Relaxed point defects in W3Mo (Fm-3m)

Each is one defect in a periodic cell, named by the atoms that it adds and removes. Nearby atoms may have rearranged, and its site needn't be the most stable one. Unless it was free, the lattice is the bulk crystal's, which may come from another functional.

Co in place of one W atom (CoMo16W47, net moment 1.9 μB), relaxed in PBEsol:
64
Lattice="-6.2962 6.2962 -6.2962 6.2962 6.2962 -6.2962 6.2962 -6.2962 -6.2962" pbc="T T T"
W 4.725 4.725 -17.316
W 4.72 1.575 -14.164
W 1.575 4.72 -14.164
W 4.722 4.722 -14.166
W 1.574 1.574 -14.133
W 0.006 0.006 -12.587
Mo 3.145 0.003 -12.589
W 6.295 0.001 -12.592
Mo 0.003 3.145 -12.589
W 3.142 3.142 -12.587
Mo 6.296 3.149 -12.593
W 0.001 6.295 -12.592
Mo 3.149 6.296 -12.593
W 4.72 -1.572 -11.017
W 1.574 -1.54 -11.018
W -1.54 1.574 -11.018
Co 1.574 1.574 -11.018
W 4.689 1.574 -11.018
W 7.87 1.574 -11.018
W -1.572 4.72 -11.017
W 1.574 4.689 -11.018
W 4.72 4.72 -11.019
W 1.574 7.87 -11.018
W 3.142 0.006 -9.45
W 0.006 3.142 -9.45
Mo 0.003 0.003 -9.448
Mo 6.296 -0.001 -9.444
W 9.446 0.001 -9.445
Mo 3.145 3.145 -9.448
W 6.295 3.147 -9.445
Mo -0.001 6.296 -9.444
W 3.147 6.295 -9.445
Mo 6.296 6.296 -9.444
W 0.001 9.446 -9.445
W 4.725 -4.723 -7.868
W 1.575 -1.572 -7.873
W 4.722 -1.574 -7.87
W -1.572 1.575 -7.873
W 1.574 1.574 -7.904
W 4.72 1.573 -7.873
W 7.87 1.574 -7.87
W -4.723 4.725 -7.868
W -1.574 4.722 -7.87
W 1.573 4.72 -7.873
W 4.722 4.722 -7.87
W 1.574 7.87 -7.87
W 3.149 -3.149 -6.295
W 0.001 0.001 -6.297
Mo 3.149 -0.001 -6.297
W -3.149 3.149 -6.295
Mo -0.001 3.149 -6.297
W 3.147 3.147 -6.297
Mo 6.296 3.149 -6.297
Mo 3.149 6.296 -6.297
W 1.574 -1.574 -4.722
W -1.574 1.574 -4.722
W 1.574 1.574 -4.722
W 4.722 1.574 -4.722
W 1.574 4.722 -4.722
Mo 3.149 -3.147 -3.147
W 3.147 0.001 -3.147
Mo -3.147 3.149 -3.147
W 0.001 3.147 -3.147
Mo 3.149 3.149 -3.148

Co in place of one Mo atom (CoMo15W48, net moment 1.7 μB), relaxed in PBEsol:
64
Lattice="-6.2962 6.2962 -6.2962 6.2962 6.2962 -6.2962 6.2962 -6.2962 -6.2962" pbc="T T T"
W 4.722 4.722 -14.166
Mo 3.148 0.002 -12.591
Mo 0.002 3.148 -12.591
W 3.148 3.148 -12.561
Mo 6.294 3.148 -12.591
Mo 3.148 6.294 -12.591
W 1.579 1.579 -11.013
W 4.717 1.579 -11.013
W 7.869 1.574 -11.019
W 1.579 4.717 -11.013
W 4.717 4.717 -11.013
W 1.574 7.869 -11.019
Mo 0.002 0.002 -9.444
W 3.148 0.032 -9.444
Mo 6.294 0.002 -9.444
W 9.444 0 -9.444
W 0.032 3.148 -9.444
Co 3.148 3.148 -9.444
W 6.264 3.148 -9.444
Mo 0.002 6.294 -9.444
W 3.148 6.264 -9.444
Mo 6.294 6.294 -9.444
W 0 9.444 -9.444
W 1.574 -1.573 -7.87
W 4.722 -1.573 -7.87
W 7.87 -1.574 -7.869
W -1.573 1.574 -7.87
W 1.579 1.579 -7.875
W 4.717 1.579 -7.875
W 7.869 1.574 -7.87
W -1.573 4.722 -7.87
W 1.579 4.717 -7.875
W 4.717 4.717 -7.875
W -1.574 7.87 -7.869
W 1.574 7.869 -7.87
W 3.148 -3.148 -6.296
W 0 0 -6.296
Mo 3.148 0.002 -6.298
W 6.296 0 -6.296
W -3.148 3.148 -6.296
Mo 0.002 3.148 -6.298
W 3.148 3.148 -6.328
Mo 6.294 3.148 -6.298
W 0 6.296 -6.296
Mo 3.148 6.294 -6.298
W 4.723 -4.722 -4.722
W 1.573 -1.574 -4.722
W 4.723 -1.574 -4.722
W -1.574 1.573 -4.722
W 1.574 1.574 -4.723
W 4.722 1.574 -4.723
W -4.722 4.723 -4.722
W -1.574 4.723 -4.722
W 1.574 4.722 -4.723
W 4.722 4.722 -4.723
Mo 3.148 -3.148 -3.148
W 3.148 0 -3.148
Mo -3.148 3.148 -3.148
W 0 3.148 -3.148
Mo 3.148 3.148 -3.148
W 1.573 -1.574 -1.574
W -1.574 1.573 -1.574
W 1.574 1.574 -1.573
W 0 0 0
